Relaxed structures: Fm-3m KF(100) on R-3m LiCoO2(0001)

6 cells of KF(100) on 12 of LiCoO2(0001), with [03-1] along [11-20]; the film is strained by +2.3% and −4.5% in the plane and +0.7% along its normal. The learned potential PET-MAD placed the film on the substrate, for up to three pairs of terminations. DFT then relaxed up to 6 Å on each side of the interface, with the rest of the substrate held and the rest of the film rigid, and the same atoms of each slab alone.

The interface (48 Co, 42 F, 42 K, 48 Li and 96 O atoms), relaxed in r2SCAN+rVV10:
276
Lattice="4.2046 -7.2826 0 9.8107 2.4275 0 0 0 50.4" pbc="T T F"
Li 5.563 -6.499 7.418
Li 4.161 -4.071 7.418
Li 9.767 -4.071 7.418
Li 2.76 -1.644 7.418
Li 8.366 -1.644 7.418
Li 6.964 0.784 7.418
O 5.588 -4.867 8.299
O 11.194 -4.867 8.299
O 4.187 -2.439 8.299
O 9.793 -2.439 8.299
O 2.785 -0.012 8.299
O 8.391 -0.012 8.299
O 4.217 -7.276 8.361
O 2.815 -4.849 8.361
O 8.421 -4.849 8.361
O 1.414 -2.421 8.361
O 7.02 -2.421 8.361
O 5.618 0.006 8.361
Co 7.016 -5.661 9.316
Co 5.615 -3.233 9.316
Co 11.221 -3.233 9.316
Co 4.213 -0.806 9.316
Co 9.819 -0.806 9.316
Co 8.418 1.622 9.316
Co 4.197 -5.669 9.365
Co 9.803 -5.669 9.365
Co 2.795 -3.242 9.365
Co 8.402 -3.242 9.365
Co 1.394 -0.814 9.365
Co 7 -0.814 9.365
O 6.992 -4.055 10.348
O 12.598 -4.055 10.348
O 5.591 -1.627 10.348
O 11.197 -1.627 10.348
O 4.189 0.8 10.348
O 9.795 0.8 10.348
O 5.621 -6.466 10.364
O 4.22 -4.038 10.364
O 9.826 -4.038 10.364
O 2.818 -1.611 10.364
O 8.424 -1.611 10.364
O 7.023 0.817 10.364
Li 2.807 -4.854 11.662
Li 5.608 -4.857 11.654
Li 8.413 -4.854 11.662
Li 11.214 -4.857 11.654
Li 1.406 -2.426 11.662
Li 4.207 -2.43 11.654
Li 7.012 -2.426 11.662
Li 9.813 -2.43 11.654
Li 0.004 0.001 11.662
Li 2.805 -0.002 11.654
Li 5.61 0.001 11.662
Li 8.411 -0.002 11.654
O 4.205 -5.664 12.966
O 7.008 -5.664 12.966
O 9.811 -5.664 12.966
O 2.803 -3.237 12.966
O 5.606 -3.237 12.966
O 8.409 -3.237 12.966
O 11.212 -3.237 12.966
O 1.402 -0.809 12.966
O 4.205 -0.809 12.966
O 7.008 -0.809 12.966
O 9.811 -0.809 12.966
O 8.409 1.618 12.966
Co 5.606 -6.473 13.987
Co 4.205 -4.046 13.987
Co 7.008 -4.046 13.987
Co 9.811 -4.046 13.987
Co 12.614 -4.046 13.987
Co 2.803 -1.618 13.987
Co 5.606 -1.618 13.987
Co 8.409 -1.618 13.987
Co 11.212 -1.618 13.987
Co 4.205 0.809 13.987
Co 7.008 0.809 13.987
Co 9.811 0.809 13.987
O 2.803 -4.855 15.008
O 5.606 -4.855 15.008
O 8.409 -4.855 15.008
O 11.212 -4.855 15.008
O 1.402 -2.428 15.008
O 4.205 -2.427 15.008
O 7.008 -2.427 15.008
O 9.811 -2.427 15.008
O 0 0 15.008
O 2.803 0 15.008
O 5.606 0 15.008
O 8.409 0 15.008
Li 4.205 -5.664 16.297
Li 7.008 -5.664 16.297
Li 9.811 -5.664 16.297
Li 2.803 -3.237 16.297
Li 5.606 -3.237 16.297
Li 8.409 -3.237 16.297
Li 11.212 -3.237 16.297
Li 1.402 -0.809 16.297
Li 4.205 -0.809 16.297
Li 7.008 -0.809 16.297
Li 9.811 -0.809 16.297
Li 8.409 1.618 16.297
O 5.606 -6.473 17.586
O 4.205 -4.046 17.586
O 7.008 -4.046 17.586
O 9.811 -4.046 17.586
O 12.614 -4.046 17.586
O 2.803 -1.618 17.586
O 5.606 -1.618 17.586
O 8.409 -1.618 17.586
O 11.212 -1.618 17.586
O 4.205 0.809 17.586
O 7.008 0.809 17.586
O 9.811 0.809 17.586
Co 2.803 -4.855 18.607
Co 5.606 -4.855 18.607
Co 8.409 -4.855 18.607
Co 11.212 -4.855 18.607
Co 1.402 -2.428 18.607
Co 4.205 -2.427 18.607
Co 7.008 -2.427 18.607
Co 9.811 -2.427 18.607
Co 0 0 18.607
Co 2.803 0 18.607
Co 5.606 0 18.607
Co 8.409 0 18.607
O 4.205 -5.664 19.628
O 7.008 -5.664 19.628
O 9.811 -5.664 19.628
O 2.803 -3.237 19.628
O 5.606 -3.237 19.628
O 8.409 -3.237 19.628
O 11.212 -3.237 19.628
O 1.402 -0.809 19.628
O 4.205 -0.809 19.628
O 7.008 -0.809 19.628
O 9.811 -0.809 19.628
O 8.409 1.618 19.628
Li 5.601 -6.473 20.926
Li 4.202 -4.049 20.906
Li 7.016 -4.045 20.914
Li 9.81 -4.04 20.929
Li 12.619 -4.042 20.927
Li 2.8 -1.614 20.916
Li 5.611 -1.607 20.909
Li 8.409 -1.603 20.929
Li 11.21 -1.609 20.921
Li 4.202 0.814 20.929
Li 7.009 0.816 20.934
Li 9.803 0.819 20.933
O 2.813 -4.858 22.207
O 5.62 -4.869 22.192
O 11.184 -4.85 22.231
O 8.399 -4.839 22.249
O 14.006 -4.847 22.23
O 4.214 -2.409 22.177
O 7.036 -2.403 22.2
O 9.806 -2.401 22.233
O 2.793 0.006 22.229
O 5.612 0.021 22.239
O 8.402 0.017 22.241
O 11.202 0.012 22.211
Co 6.992 -5.66 23.249
Co 4.21 -5.645 23.237
Co 2.818 -3.228 23.221
Co 5.616 -3.228 23.157
Co 11.221 -3.218 23.237
Co 1.396 -0.817 23.242
Co 4.207 -0.819 23.236
Co 9.822 -0.782 23.248
Co 8.386 1.643 23.248
Co 9.806 -5.658 23.268
Co 8.403 -3.208 23.251
Co 7 -0.801 23.255
O 4.251 -4.015 24.195
O 12.602 -4.013 24.229
O 2.809 -1.644 24.205
O 5.605 -1.645 24.212
O 11.243 -1.592 24.21
O 5.615 -6.487 24.287
O 6.992 -4.026 24.275
O 9.801 -4.004 24.29
O 8.435 -1.601 24.303
O 4.169 0.796 24.293
O 6.985 0.826 24.255
O 9.777 0.849 24.314
Li 8.432 -4.875 25.242
Li 4.137 -7.08 25.276
Li 5.58 -3.155 25.333
Li 9.977 -2.338 25.257
Li 2.774 -0.198 25.271
Li 8.262 0.014 25.266
K 2.994 -3.777 26.435
K 11.224 -4.675 26.625
K 5.287 -0.324 26.614
F 3.912 -6.712 27.031
F 8.626 -5.003 27.019
F 10.404 -2.122 27.015
F 2.749 -0.644 27.022
F 7.857 0.078 27.033
K 6.109 -5.52 27.134
F 5.446 -3.022 27.091
K 7.925 -2.489 27.152
K 10.364 0.527 27.157
F 3.165 -3.701 29.535
K 3.79 -6.342 29.628
K 8.732 -5.132 29.642
F 11.175 -4.544 29.617
K 2.725 -1.026 29.627
F 5.164 -0.42 29.604
F 6.239 -5.658 29.688
K 5.584 -3.032 29.697
F 8.081 -2.492 29.687
K 10.577 -1.972 29.66
K 7.601 0.181 29.66
F 10.087 0.713 29.691
F 3.817 -6.324 32.301
K 6.269 -5.718 32.301
F 8.722 -5.111 32.301
K 11.175 -4.504 32.301
K 3.232 -3.695 32.301
F 5.685 -3.088 32.301
K 8.138 -2.481 32.301
F 10.591 -1.874 32.301
F 2.648 -1.065 32.301
K 5.101 -0.458 32.301
F 7.554 0.149 32.301
K 10.007 0.756 32.301
K 3.817 -6.324 34.958
F 6.269 -5.718 34.958
K 8.722 -5.111 34.958
F 11.175 -4.504 34.958
F 3.232 -3.695 34.958
K 5.685 -3.088 34.958
F 8.138 -2.481 34.958
K 10.591 -1.874 34.958
K 2.648 -1.065 34.958
F 5.101 -0.458 34.958
K 7.554 0.149 34.958
F 10.007 0.756 34.958
F 3.817 -6.324 37.614
K 6.269 -5.718 37.614
F 8.722 -5.111 37.614
K 11.175 -4.504 37.614
K 3.232 -3.695 37.614
F 5.685 -3.088 37.614
K 8.138 -2.481 37.614
F 10.591 -1.874 37.614
F 2.648 -1.065 37.614
K 5.101 -0.458 37.614
F 7.554 0.149 37.614
K 10.007 0.756 37.614
K 3.824 -6.317 40.273
F 6.276 -5.713 40.281
K 8.73 -5.103 40.273
F 11.181 -4.5 40.281
F 3.239 -3.691 40.281
K 5.693 -3.08 40.273
F 8.145 -2.477 40.281
K 10.598 -1.866 40.273
K 2.656 -1.057 40.273
F 5.108 -0.454 40.281
K 7.562 0.157 40.273
F 10.013 0.76 40.281
F 3.815 -6.326 42.909
K 6.268 -5.718 42.932
F 8.721 -5.113 42.909
K 11.173 -4.504 42.932
K 3.231 -3.695 42.932
F 5.684 -3.09 42.909
K 8.137 -2.481 42.932
F 10.589 -1.876 42.909
F 2.647 -1.067 42.909
K 5.1 -0.458 42.932
F 7.553 0.147 42.909
K 10.005 0.756 42.932

The strained slab of Fm-3m KF(100) alone (42 F and 42 K atoms), relaxed in r2SCAN+rVV10:
84
Lattice="4.2046 -7.2826 0 9.8107 2.4275 0 0 0 30.24" pbc="T T F"
K 6.271 -5.684 7.14
K 11.182 -4.481 7.146
K 3.235 -3.666 7.149
K 8.148 -2.459 7.143
K 5.107 -0.428 7.144
K 10.011 0.775 7.142
F 3.82 -6.3 7.169
F 8.728 -5.082 7.165
F 5.689 -3.061 7.171
F 10.598 -1.852 7.169
F 2.653 -1.033 7.167
F 7.561 0.169 7.167
K 3.825 -6.297 9.811
F 6.276 -5.688 9.801
K 8.729 -5.084 9.814
F 11.181 -4.478 9.804
F 3.239 -3.667 9.804
K 5.694 -3.058 9.811
F 8.146 -2.454 9.804
K 10.6 -1.851 9.815
K 2.654 -1.036 9.813
F 5.107 -0.428 9.804
K 7.561 0.174 9.813
F 10.013 0.78 9.802
F 3.827 -6.3 12.469
K 6.28 -5.694 12.469
F 8.733 -5.087 12.469
K 11.185 -4.48 12.469
K 3.243 -3.671 12.469
F 5.696 -3.064 12.469
K 8.149 -2.457 12.469
F 10.601 -1.85 12.469
F 2.659 -1.041 12.469
K 5.112 -0.434 12.469
F 7.565 0.173 12.469
K 10.018 0.78 12.469
K 3.827 -6.3 15.125
F 6.28 -5.694 15.125
K 8.733 -5.087 15.125
F 11.185 -4.48 15.125
F 3.243 -3.671 15.125
K 5.696 -3.064 15.125
F 8.149 -2.457 15.125
K 10.601 -1.85 15.125
K 2.659 -1.041 15.125
F 5.112 -0.434 15.125
K 7.565 0.173 15.125
F 10.018 0.78 15.125
F 3.827 -6.3 17.782
K 6.28 -5.694 17.782
F 8.733 -5.087 17.782
K 11.185 -4.48 17.782
K 3.243 -3.671 17.782
F 5.696 -3.064 17.782
K 8.149 -2.457 17.782
F 10.601 -1.85 17.782
F 2.659 -1.041 17.782
K 5.112 -0.434 17.782
F 7.565 0.173 17.782
K 10.018 0.78 17.782
K 3.835 -6.293 20.441
F 6.287 -5.689 20.449
K 8.741 -5.079 20.441
F 11.192 -4.476 20.449
F 3.25 -3.667 20.449
K 5.704 -3.056 20.441
F 8.155 -2.453 20.449
K 10.609 -1.842 20.441
K 2.667 -1.033 20.441
F 5.119 -0.43 20.449
K 7.573 0.181 20.441
F 10.024 0.784 20.449
F 3.826 -6.302 23.077
K 6.279 -5.694 23.1
F 8.732 -5.089 23.077
K 11.184 -4.48 23.1
K 3.242 -3.671 23.1
F 5.695 -3.066 23.077
K 8.148 -2.457 23.1
F 10.6 -1.852 23.077
F 2.658 -1.043 23.077
K 5.111 -0.434 23.1
F 7.564 0.171 23.077
K 10.016 0.78 23.1
